Relaxed surfaces of Sc5AsS4 (Immm)

Miller indices refer to the conventional cell with roughly a = 3.7 Å, b = 5.3 Å, c = 18.7 Å. A slab's termination, or an adsorbate's site, needn't be the most stable one. Unless it was free, the lattice is the bulk crystal's, which may come from another functional.

A (105) slab (4 As, 16 S and 20 Sc atoms), relaxed in r2SCAN+rVV10:
40
Lattice="5.2511 0 0 -2.6255 13.1216 0 0 0 22.842" pbc="T T F"
As 0 7.88 7.185
S 0 2.579 7.353
S 2.626 5.19 7.4
S 2.626 10.527 7.437
S 0 13.114 7.39
Sc 0 5.221 7.582
Sc 2.626 7.877 7.642
Sc 2.626 2.577 7.709
Sc 0 10.512 7.687
Sc 2.626 13.109 7.734
Sc 0 2.552 10.065
As 0 5.233 10.119
Sc 2.626 5.221 10.116
Sc 0 7.905 10.071
S 2.626 7.875 10.135
Sc 2.626 10.502 10.102
Sc 0 13.113 10.096
S 2.626 2.594 10.158
S 0 10.505 10.156
S 2.626 13.087 10.194
S 0 7.878 12.648
As 0 2.61 12.723
Sc 2.626 2.622 12.726
S 2.626 5.249 12.684
Sc 2.626 7.852 12.746
Sc 0 10.463 12.74
S 2.626 10.46 12.686
S 0 13.09 12.707
Sc 0 5.292 12.778
Sc 2.626 13.06 12.771
Sc 2.626 5.266 15.133
Sc 0 7.856 15.108
Sc 2.626 10.453 15.155
Sc 0 13.088 15.2
Sc 0 2.622 15.26
S 2.626 2.653 15.442
S 0 10.438 15.405
S 0 5.265 15.489
S 2.626 7.851 15.452
As 2.626 13.085 15.657

A (010) slab (4 As, 16 S and 20 Sc atoms), relaxed in r2SCAN+rVV10:
40
Lattice="3.7143 0 0 0 18.5418 0 0 0 22.7766" pbc="T T F"
As 1.857 9.271 7.181
S 1.857 1.85 7.351
S 1.857 5.497 7.362
S 1.857 13.045 7.362
S 1.857 16.692 7.351
Sc 0 0 7.625
Sc 0 7.392 7.588
Sc 0 11.15 7.588
Sc 0 3.67 7.688
Sc 0 14.872 7.688
Sc 1.857 9.271 9.982
Sc 1.857 1.907 10.096
S 0 3.729 10.144
Sc 1.857 5.555 10.06
S 0 7.406 10.072
S 0 11.136 10.072
Sc 1.857 12.987 10.06
S 0 14.813 10.144
Sc 1.857 16.635 10.096
As 0 0 10.156
S 1.857 5.542 12.632
As 1.857 9.271 12.621
S 1.857 13 12.632
S 1.857 1.865 12.704
Sc 0 3.716 12.716
Sc 0 7.364 12.681
Sc 0 11.178 12.681
Sc 0 14.826 12.716
S 1.857 16.677 12.704
Sc 0 0 12.795
Sc 1.857 5.601 15.088
Sc 1.857 12.941 15.088
Sc 1.857 1.879 15.188
Sc 1.857 9.271 15.152
Sc 1.857 16.663 15.188
S 0 3.774 15.415
S 0 7.421 15.426
S 0 11.121 15.426
S 0 14.768 15.415
As 0 0 15.595

A (107) slab (5 As, 20 S and 25 Sc atoms), relaxed in r2SCAN+rVV10 with the first 18 atoms held:
50
Lattice="5.2511 0 0 -2.6255 15.9672 0 0 0 25.2869" pbc="T T F"
As 0 6.895 10.896
Sc 2.626 6.895 10.896
S 2.626 9.495 11.343
Sc 0 9.512 11.367
S 0 12.089 11.783
Sc 2.626 12.075 11.763
S 2.626 14.644 12.166
Sc 0 14.658 12.185
Sc 0 1.254 12.581
S 2.626 1.271 12.606
As 0 3.871 13.053
Sc 2.626 3.871 13.053
Sc 0 6.488 13.524
S 2.626 6.47 13.499
S 0 9.065 13.939
Sc 2.626 9.051 13.92
Sc 0 11.633 14.342
S 2.626 11.62 14.323
S 2.626 2.247 7.35
Sc 0 2.398 7.67
S 0 4.848 7.76
Sc 2.626 4.735 8.1
S 2.626 7.348 8.224
Sc 0 7.35 8.408
As 0 10.01 8.462
Sc 2.626 9.906 8.895
S 2.626 12.549 9.121
Sc 0 12.501 9.359
S 0 15.087 9.518
Sc 2.626 15.075 9.76
Sc 2.626 1.701 9.939
S 0 1.672 10.038
Sc 0 4.238 10.407
S 2.626 4.279 10.517
S 0 14.225 14.729
Sc 2.626 14.188 14.773
As 0 0.873 15.26
Sc 2.626 0.861 15.325
Sc 0 3.532 15.553
S 2.626 3.485 15.753
Sc 2.626 6.065 15.901
S 0 6.034 16.237
Sc 0 8.629 16.329
S 2.626 8.54 16.631
Sc 2.626 11.108 16.72
S 0 11.1 16.975
Sc 0 13.709 17.169
As 2.626 13.563 17.617
Sc 0 0.109 17.714
S 2.626 0.28 17.91

A (107) slab (5 As, 20 S and 25 Sc atoms), relaxed in r2SCAN+rVV10:
50
Lattice="5.2511 0 0 -2.6255 15.9672 0 0 0 25.2997" pbc="T T F"
S 0 4.842 7.344
Sc 2.626 5.01 7.681
S 2.626 7.449 7.829
Sc 0 7.374 8.006
As 0 10.05 8.044
Sc 2.626 9.97 8.509
S 2.626 12.592 8.732
Sc 0 12.52 8.976
S 0 15.121 9.123
S 0 1.662 9.524
Sc 2.626 15.06 9.459
Sc 2.626 1.652 9.829
Sc 0 4.243 9.949
S 2.626 4.254 10.049
As 0 6.893 10.506
Sc 2.626 6.867 10.467
Sc 0 9.545 10.883
S 2.626 9.505 10.954
S 0 12.088 11.411
Sc 2.626 12.104 11.355
Sc 0 14.661 11.798
S 2.626 14.635 11.881
Sc 0 1.245 12.177
S 2.626 1.264 12.259
As 0 3.871 12.65
Sc 2.626 3.871 12.65
S 2.626 6.478 13.041
Sc 0 6.496 13.123
S 0 9.074 13.419
Sc 2.626 9.048 13.502
Sc 0 11.605 13.945
S 2.626 11.621 13.889
S 0 14.204 14.345
Sc 2.626 14.164 14.417
As 0 0.849 14.794
Sc 2.626 0.875 14.833
S 2.626 3.488 15.251
Sc 0 3.499 15.351
Sc 2.626 6.089 15.471
S 0 6.08 15.776
Sc 0 8.649 15.841
S 2.626 8.588 16.176
Sc 2.626 11.189 16.324
S 0 11.117 16.568
Sc 0 13.739 16.791
Sc 0 0.367 17.294
As 2.626 13.659 17.256
S 2.626 0.293 17.471
Sc 2.626 2.732 17.619
S 0 2.9 17.956

A (011) slab (6 As, 24 S and 30 Sc atoms), relaxed in r2SCAN+rVV10:
60
Lattice="7.4286 0 0 1.8572 9.6355 0 0 0 30.0572" pbc="T T F"
Sc 1.863 9.075 7.672
S 3.724 7.593 7.892
S 7.421 7.601 7.888
Sc 5.58 6.035 8.718
Sc 1.849 5.999 8.756
S 7.42 4.231 8.889
S 3.723 4.256 8.9
Sc 1.895 2.626 9.661
Sc 5.532 2.611 9.658
As 3.712 0.708 9.761
As 7.431 0.734 9.844
Sc 3.738 8.523 10.444
Sc 7.404 8.529 10.447
S 1.855 6.783 11.078
S 5.573 6.767 11.054
Sc 3.699 5.006 11.499
Sc 7.443 5.003 11.481
S 1.857 3.239 12.062
S 5.571 3.247 12.055
Sc 3.709 1.394 12.444
Sc 7.433 1.395 12.458
S 3.715 9.275 12.99
S 7.428 9.275 12.988
Sc 5.568 7.521 13.447
Sc 1.86 7.505 13.482
S 3.718 5.75 14.036
S 7.426 5.754 14.04
Sc 1.857 3.965 14.526
Sc 5.571 3.967 14.528
As 3.716 2.144 15.019
As 7.427 2.148 15.038
Sc 1.857 0.328 15.531
Sc 5.572 0.325 15.529
S 1.854 8.178 16.021
S 5.574 8.174 16.017
Sc 3.711 6.423 16.575
Sc 7.432 6.407 16.61
S 1.857 4.654 17.068
S 5.572 4.653 17.069
Sc 3.71 2.898 17.599
Sc 7.434 2.898 17.613
S 5.572 1.046 18.002
S 1.858 1.054 17.995
Sc 1.873 8.922 18.558
Sc 5.557 8.925 18.576
S 3.717 7.145 18.979
S 7.427 7.161 19.003
Sc 1.833 5.405 19.613
Sc 5.596 5.399 19.611
As 3.712 3.559 20.213
As 7.431 3.584 20.296
Sc 1.82 1.666 20.396
Sc 5.611 1.681 20.399
S 7.42 0.037 21.157
S 3.723 0.062 21.168
Sc 3.722 7.929 21.301
Sc 7.42 7.893 21.339
S 1.848 6.335 22.165
S 5.579 6.327 22.169
Sc 3.709 4.853 22.386
